Relaxed structures from a DFT study of self-trapped holes (a peroxide at charge +2) in amorphous Ga-Zn oxide (Ga:Zn = 1:2)

They can include metastable forms and reference structures, such as a clean host or a free molecule. Learned potentials proposed many of the starting structures, and made any amorphous part.

A periodic cell (Ga24O84Zn48, charge +2), relaxed in r2SCAN:
156
Lattice="12.6149 0 0 0 12.6149 0 0 0 12.6149" pbc="T T T"
Ga 1.215 7.209 0.122
Zn 5.962 1.291 0.176
O 11.546 0.478 0.355
O 4.592 12.475 0.633
Zn 12.208 2.412 0.739
Zn 4.166 6.123 0.705
O 1.332 3.331 0.776
O 1.506 12.37 0.932
Zn 6.657 3.969 0.968
O 12.329 7.699 1.021
O 8.599 4.361 1.069
Zn 10.575 6.79 1.053
O 9.213 8.153 1.181
O 4.482 9.154 1.165
O 8.718 0.814 1.291
O 2.481 6.735 1.367
O 5.612 5.424 1.508
Ga 3.088 0.11 1.689
Ga 8.263 11.633 1.664
Zn 5.116 10.819 1.78
Zn 12.477 12.558 1.912
O 6.346 2.222 2.083
Zn 3.284 8.436 2.428
O 3.275 1.8 2.5
Ga 1.718 2.827 2.531
O 0.068 1.946 2.617
O 6.667 11.471 2.557
Ga 0.062 8.295 2.729
O 9.412 10.673 2.708
Zn 8.788 5.086 2.847
Zn 8.205 1.917 2.925
Ga 9.443 8.788 2.877
O 1.604 9.21 2.894
O 10.274 6.315 3.034
O 3.28 11.451 3.003
Zn 2.16 6.064 3.243
Ga 4.97 2.155 3.3
Zn 5.263 5.578 3.366
O 11.202 8.973 3.514
O 1.729 4.277 3.635
O 3.848 6.955 3.655
O 12.514 11.914 3.699
O 0.457 6.854 3.899
Zn 1.529 10.805 3.946
Zn 10.899 10.896 3.904
O 7.181 5.711 3.95
O 8.906 3.487 4.055
O 4.729 3.808 4.079
O 8.518 0.635 4.31
Zn 6.975 12.141 4.326
Zn 12.347 1.108 4.398
O 5.287 0.727 4.515
Ga 11.387 6.199 4.492
O 8.476 8.484 4.458
Zn 3.939 11.926 4.741
O 11.597 4.372 4.949
Ga 7.248 7.241 4.96
O 1.128 2.139 5.199
Ga 0.79 3.936 5.188
Zn 3.784 8.063 5.247
Ga 10.192 3.21 5.371
Zn 7.658 4.416 5.502
O 3.843 10.042 5.46
O 10.992 1.57 5.744
Zn 0.652 7.967 5.688
O 5.729 7.968 5.69
O 0.688 9.933 5.754
O 10.341 10.986 5.811
Zn 9.466 0.204 5.886
Ga 4.732 3.784 5.916
Zn 8.738 9.797 5.92
O 7.186 11.015 5.913
O 2.546 12.379 6.021
O 11.486 7.166 6.061
Zn 5.653 9.883 6.143
O 6.434 3.059 6.218
Zn 5.358 1.212 6.404
O 2.355 7.457 6.395
Ga 2.213 1.473 6.539
O 3.783 2.392 6.576
O 4.377 5.404 6.622
O 7.47 6.209 6.569
O 1.299 4.701 6.732
Ga 11.879 10.54 6.795
Zn 2.354 10.589 6.757
O 9.189 3.743 6.861
Ga 2.667 5.855 7.171
Zn 5.653 6.709 7.33
Zn 7.826 2.383 7.435
Zn 11.993 1.395 7.505
O 8.508 0.51 7.577
Zn 8.787 7.007 7.613
O 12.56 12.059 7.619
O 8.658 8.928 7.711
O 5.53 0.189 7.943
Zn 7.058 11.626 7.873
O 1.212 1.964 8.014
Zn 11.554 7.295 7.957
O 5.761 9.898 8.093
O 11.361 9.384 8.174
O 2.581 9.741 8.426
Zn 1.031 3.939 8.612
Zn 10.012 4.19 8.666
O 10.619 2.028 8.777
O 10.025 6.289 8.792
O 4.681 7.459 8.841
Ga 4.272 9.262 8.916
O 2.567 5.336 8.963
Ga 9.651 9.94 9.042
Ga 9.44 0.685 9.195
O 7.105 2.232 9.204
Zn 7.086 8.994 9.167
O 10.358 11.667 9.241
Ga 5.543 1.247 9.438
O 11.845 4.292 9.37
Ga 12.155 11.893 9.423
O 0.107 7.276 9.529
O 7.938 10.758 9.477
Zn 4.064 4.11 9.579
O 5.866 4.807 9.573
O 4.018 2.209 9.657
Zn 2.19 1.444 9.771
Zn 2.028 6.847 10.071
Zn 2.131 10.534 10.095
Zn 12.069 8.95 10.187
Zn 11.875 2.558 10.332
Zn 5.705 6.562 10.281
O 12.608 0.767 10.355
Ga 7.032 3.636 10.376
O 8.751 4.327 10.437
O 7.359 7.547 10.357
O 1.352 3.086 10.513
Zn 11.884 5.794 10.547
Zn 9.169 6.89 10.496
O 10.045 8.869 10.603
O 0.247 10.635 10.586
O 4.202 10.014 10.656
O 2.551 12.359 10.673
O 5.943 0.217 10.96
O 8.935 0.737 10.964
Zn 7.625 11.84 11.065
Zn 4.294 11.907 11.336
O 3.889 6.179 11.374
O 2.006 8.308 11.464
O 3.692 4.69 11.596
O 0.93 5.734 11.666
Zn 0.83 12.462 11.812
Ga 1.857 4.157 11.858
O 10.4 5.973 11.885
O 6.472 2.956 11.98
Ga 9.525 4.314 12.117
Zn 3.653 8.992 12.147
O 10.707 2.843 12.151
Zn 9.11 9.278 12.264
Ga 9.872 1.07 12.484
O 8.149 10.854 12.613

A periodic cell (Ga24O84Zn48, charge +2), relaxed in HSE06:
156
Lattice="12.6149 0 0 0 12.6149 0 0 0 12.6149" pbc="T T T"
O 8.13 10.856 0.001
Ga 1.214 7.189 0.134
Zn 5.946 1.304 0.173
O 11.543 0.49 0.353
O 4.585 12.47 0.635
Zn 12.201 2.418 0.747
Zn 4.168 6.124 0.709
O 1.332 3.332 0.772
O 1.512 12.381 0.918
Zn 6.662 3.969 0.972
O 12.33 7.683 1.024
O 8.601 4.365 1.072
Zn 10.57 6.789 1.062
O 9.203 8.146 1.192
O 4.467 9.153 1.155
O 8.729 0.806 1.291
O 2.478 6.72 1.375
O 5.612 5.424 1.508
Ga 3.086 0.112 1.687
Ga 8.264 11.631 1.663
Zn 5.128 10.813 1.757
Zn 12.489 12.566 1.897
O 6.342 2.217 2.086
Zn 3.277 8.426 2.421
O 3.277 1.802 2.49
Ga 1.722 2.828 2.519
O 0.079 1.947 2.616
O 6.673 11.45 2.554
Ga 0.052 8.28 2.726
O 9.418 10.67 2.695
Zn 8.209 1.908 2.927
Zn 8.795 5.08 2.856
Ga 9.433 8.795 2.876
O 1.59 9.196 2.88
O 10.291 6.291 3.041
O 3.251 11.461 3.003
Ga 4.968 2.152 3.3
Zn 2.158 6.057 3.25
Zn 5.27 5.574 3.363
O 11.193 8.961 3.502
O 1.729 4.265 3.635
O 3.848 6.955 3.652
O 12.499 11.913 3.681
O 0.456 6.853 3.9
Zn 1.507 10.797 3.911
Zn 10.898 10.88 3.905
O 7.184 5.713 3.958
O 8.914 3.483 4.064
O 4.735 3.803 4.079
O 8.512 0.625 4.308
Zn 6.97 12.135 4.321
Zn 12.346 1.106 4.39
O 5.28 0.724 4.511
Ga 11.398 6.19 4.499
O 8.473 8.482 4.457
Zn 3.922 11.928 4.731
O 11.604 4.367 4.957
Ga 7.251 7.238 4.961
O 1.123 2.129 5.207
Ga 0.794 3.922 5.185
Zn 3.792 8.056 5.248
Ga 10.197 3.211 5.376
O 3.856 10.038 5.444
Zn 7.665 4.414 5.508
O 10.99 1.572 5.737
Zn 0.655 7.966 5.686
O 5.735 7.959 5.694
O 0.68 9.933 5.754
O 10.344 10.982 5.809
Zn 9.465 0.205 5.883
Ga 4.735 3.783 5.911
Zn 8.735 9.798 5.923
O 7.183 11.01 5.912
O 2.572 12.386 6.048
O 11.499 7.149 6.07
O 6.432 3.063 6.221
Zn 5.654 9.871 6.158
Zn 5.339 1.218 6.401
O 2.358 7.443 6.388
Ga 2.214 1.475 6.542
O 3.776 2.4 6.561
O 4.373 5.392 6.627
O 7.479 6.213 6.566
O 1.308 4.689 6.722
Zn 2.363 10.577 6.73
Ga 11.876 10.541 6.799
O 9.195 3.74 6.862
Ga 2.663 5.845 7.165
Zn 5.652 6.695 7.324
Zn 7.824 2.387 7.441
Zn 11.993 1.393 7.501
O 8.517 0.518 7.581
Zn 8.788 7.02 7.608
O 12.55 12.057 7.62
O 8.66 8.935 7.722
O 5.547 0.208 7.944
Zn 7.06 11.633 7.866
O 1.213 1.965 8.01
Zn 11.545 7.303 7.97
O 5.763 9.908 8.104
O 11.357 9.39 8.176
O 2.603 9.74 8.407
Zn 1.029 3.942 8.608
Zn 10.01 4.198 8.674
O 10.623 2.022 8.777
O 10.013 6.295 8.795
O 4.722 7.473 8.85
Ga 4.28 9.261 8.919
O 2.562 5.348 8.957
Ga 9.653 9.945 9.05
Ga 9.45 0.682 9.193
O 7.104 2.246 9.209
Zn 7.092 9.013 9.186
O 10.362 11.666 9.241
Ga 5.551 1.257 9.439
O 11.843 4.293 9.369
Ga 12.153 11.898 9.421
O 0.088 7.282 9.548
O 7.947 10.774 9.476
O 4.03 2.221 9.642
Zn 4.072 4.123 9.584
O 5.874 4.816 9.589
Zn 2.202 1.463 9.766
Zn 2.146 10.574 10.043
Zn 1.998 6.84 10.08
Zn 12.059 8.961 10.204
Zn 11.874 2.556 10.327
Zn 5.724 6.568 10.291
O 12.603 0.764 10.355
Ga 7.033 3.64 10.384
O 8.748 4.325 10.449
O 7.365 7.573 10.392
O 1.35 3.089 10.512
Zn 9.171 6.897 10.501
Zn 11.879 5.788 10.555
O 10.042 8.885 10.613
O 0.269 10.642 10.565
O 4.187 10.021 10.653
O 2.56 12.376 10.661
O 5.942 0.229 10.962
O 8.951 0.734 10.961
Zn 7.631 11.852 11.065
Zn 4.297 11.913 11.331
O 3.882 6.149 11.388
O 1.992 8.286 11.484
O 3.678 4.697 11.59
O 0.924 5.722 11.675
Zn 0.837 12.445 11.796
Ga 1.856 4.152 11.855
O 10.393 5.97 11.891
O 6.458 2.967 11.98
Ga 9.523 4.316 12.123
Zn 3.627 9.004 12.139
O 10.7 2.849 12.16
Zn 9.081 9.274 12.275
Ga 9.875 1.075 12.484

A periodic cell (Ga24O84Zn48, charge +1, net moment 1 μB), relaxed in HSE06:
156
Lattice="12.6149 0 0 0 12.6149 0 0 0 12.6149" pbc="T T T"
Ga 1.29 7.124 0.111
Zn 5.923 1.313 0.19
O 11.465 0.471 0.413
Zn 4.158 5.722 0.4
O 4.55 12.54 0.646
Zn 12.068 2.399 0.829
O 1.125 3.357 0.86
O 1.468 12.45 0.934
Zn 6.681 3.951 1.009
O 12.399 7.672 0.987
O 8.618 4.377 1.084
Zn 10.639 6.783 1.051
O 9.279 8.164 1.149
O 4.428 9.296 1.165
O 8.676 0.819 1.291
O 2.573 6.619 1.312
O 5.593 5.369 1.505
Ga 3.048 0.173 1.688
Ga 8.249 11.643 1.677
Zn 5.065 10.893 1.826
Zn 12.455 12.568 1.935
O 6.322 2.213 2.119
Zn 3.349 8.306 2.304
O 3.228 1.854 2.501
Ga 1.634 2.824 2.553
O 6.663 11.477 2.567
O 0.002 1.92 2.698
Ga 0.112 8.264 2.693
O 9.431 10.671 2.673
Ga 9.47 8.79 2.848
Zn 8.189 1.926 2.935
Zn 8.796 5.098 2.861
O 1.667 9.139 2.862
O 10.316 6.288 3.011
O 3.227 11.542 3.02
Zn 2.184 6.004 3.176
Ga 4.929 2.191 3.307
Zn 5.263 5.604 3.325
O 11.239 8.963 3.441
O 1.718 4.246 3.682
O 3.837 6.938 3.658
O 12.535 11.88 3.705
O 0.489 6.824 3.855
Zn 1.545 10.739 3.872
Zn 10.921 10.863 3.887
O 7.196 5.729 3.955
O 8.917 3.492 4.061
O 4.733 3.835 4.092
O 8.514 0.636 4.306
Zn 6.944 12.187 4.323
O 8.494 8.487 4.414
O 5.253 0.753 4.515
Zn 12.354 1.057 4.455
Ga 11.431 6.184 4.465
Zn 3.873 11.976 4.761
O 11.605 4.368 4.974
Ga 7.278 7.252 4.963
Ga 0.792 3.921 5.236
Zn 3.761 8.07 5.21
O 1.097 2.12 5.276
Ga 10.194 3.207 5.374
O 3.802 10.053 5.422
Zn 7.662 4.438 5.518
O 5.74 8.008 5.627
Zn 0.702 7.951 5.665
O 0.693 9.925 5.742
O 10.978 1.566 5.761
O 10.354 10.986 5.782
Zn 9.463 0.202 5.879
Ga 4.733 3.814 5.921
Zn 8.738 9.803 5.876
O 7.178 11.025 5.885
O 11.554 7.168 6.005
Zn 5.621 9.915 6.081
O 2.609 12.408 6.146
O 6.427 3.08 6.226
Zn 5.318 1.255 6.403
O 2.379 7.441 6.42
Ga 2.217 1.494 6.601
O 3.763 2.436 6.558
O 4.359 5.42 6.621
O 7.437 6.231 6.569
O 1.313 4.679 6.775
Ga 11.881 10.527 6.775
Zn 2.341 10.587 6.761
O 9.18 3.734 6.852
Ga 2.668 5.84 7.214
Zn 5.601 6.764 7.244
Zn 7.811 2.391 7.448
Zn 11.992 1.382 7.527
O 8.506 0.518 7.572
O 12.547 12.037 7.619
O 8.675 8.971 7.654
Zn 7.044 11.671 7.828
O 5.536 0.238 7.935
Zn 8.517 7.003 7.899
Zn 11.461 7.285 7.889
O 5.68 9.976 8.03
O 1.203 1.949 8.064
O 11.349 9.379 8.15
O 2.546 9.736 8.435
Zn 10.008 4.204 8.647
Zn 1.042 3.922 8.666
O 10.028 6.268 8.747
O 10.601 2.011 8.769
O 4.745 7.51 8.813
Ga 4.243 9.287 8.902
O 2.561 5.359 9.015
Zn 7.056 9.086 9.002
Ga 9.629 9.941 9.004
Ga 9.447 0.661 9.185
O 7.08 2.252 9.209
O 10.349 11.642 9.204
O 11.829 4.263 9.349
Ga 5.524 1.266 9.444
Ga 12.147 11.844 9.418
O 0.02 7.255 9.497
O 7.914 10.783 9.455
O 4.004 2.218 9.651
O 5.827 4.801 9.73
Zn 2.204 1.457 9.809
O 7.582 7.433 9.794
Zn 4.03 4.129 9.944
Zn 1.883 6.833 10.023
Zn 12.055 8.941 10.133
Zn 5.883 6.622 10.176
Zn 2.149 10.497 10.152
Zn 11.836 2.53 10.34
O 12.482 0.702 10.392
Ga 7.042 3.624 10.408
O 8.753 4.313 10.435
Zn 11.878 5.742 10.537
Zn 9.332 6.946 10.498
O 1.238 3.008 10.563
O 10.04 8.909 10.599
O 4.172 10.056 10.627
O 0.251 10.592 10.576
O 2.507 12.362 10.695
O 8.926 0.701 10.943
O 5.908 0.222 10.96
Zn 7.585 11.842 11.057
O 2.125 8.157 11.434
Zn 4.257 11.916 11.361
O 0.867 5.676 11.671
O 3.51 4.438 11.8
O 4.912 7.116 11.773
Zn 0.802 12.476 11.812
Ga 1.77 4.06 11.927
O 10.392 5.962 11.89
O 6.564 2.923 12.019
Ga 9.498 4.312 12.116
Zn 3.913 8.803 12.051
O 10.64 2.823 12.159
Zn 9.212 9.371 12.301
Ga 9.818 1.059 12.477
O 8.162 10.883 12.613
